Relaxed structures from a DFT study of a free-standing 1.98 nm thick (111) film of TiSi2 (Fddd); with a the shortest axis and c the longest, 32 atomic layers, both faces Si-terminated and cut 0.28 Å above the next Si layer

They can include metastable forms, forms that only their symmetry keeps from distorting, and reference structures, such as a clean host or a free molecule. Many lattices were held, and may come from another functional.

A film (22 Si and 10 Ti atoms), relaxed in PBEsol:
32
Lattice="4.7607 0 0 1.2005 4.7371 0 0 0 33.9" pbc="T T F"
Si 2.079 2.441 7.572
Si 2.434 0.075 7.903
Si 4.799 2.186 8.858
Ti 1.263 4.397 9.066
Ti 2.494 1.588 10.068
Si 3.671 3.822 10.324
Si 4.882 0.982 11.26
Si 1.247 3.221 11.537
Si 2.432 0.392 12.491
Ti 3.635 2.601 12.786
Ti 1.263 4.523 13.715
Si 1.269 2.001 14.031
Si 3.65 3.906 14.963
Si 3.595 1.401 15.241
Si 1.214 3.313 16.173
Ti 1.221 0.789 16.484
Ti 3.601 2.707 17.416
Si 3.608 0.183 17.727
Si 1.227 2.095 18.659
Si 2.373 4.327 18.937
Si 3.554 1.495 19.869
Ti 4.76 3.71 20.185
Ti 1.187 0.895 21.114
Si 2.39 3.104 21.409
Si 3.576 0.275 22.363
Si 4.701 2.513 22.64
Si 2.352 4.411 23.576
Ti 2.328 1.908 23.832
Ti 4.76 3.836 24.834
Si 4.784 1.31 25.042
Si 2.389 3.421 25.997
Si 2.743 1.055 26.328

A film (22 Si and 10 Ti atoms), relaxed in r2SCAN:
32
Lattice="4.7607 0 0 1.2005 4.7371 0 0 0 33.9" pbc="T T F"
Si 1.964 2.368 7.496
Si 2.445 0.078 7.836
Si 4.781 2.184 8.86
Ti 1.262 4.39 9.006
Ti 2.475 1.59 10.026
Si 3.657 3.824 10.265
Si 4.875 0.972 11.227
Si 1.224 3.219 11.5
Si 2.405 0.393 12.453
Ti 3.627 2.598 12.759
Ti 1.249 4.522 13.689
Si 1.274 1.995 14.018
Si 3.652 3.902 14.952
Si 3.583 1.402 15.227
Si 1.199 3.316 16.158
Ti 1.223 0.789 16.486
Ti 3.6 2.707 17.414
Si 3.624 0.179 17.742
Si 1.24 2.094 18.673
Si 2.371 4.331 18.948
Si 3.548 1.501 19.882
Ti 4.774 3.711 20.211
Ti 1.196 0.898 21.141
Si 2.418 3.103 21.447
Si 3.598 0.277 22.4
Si 4.708 2.524 22.673
Si 2.366 4.409 23.635
Ti 2.348 1.906 23.874
Ti 4.761 3.843 24.894
Si 4.802 1.312 25.04
Si 2.378 3.418 26.064
Si 2.859 1.128 26.404
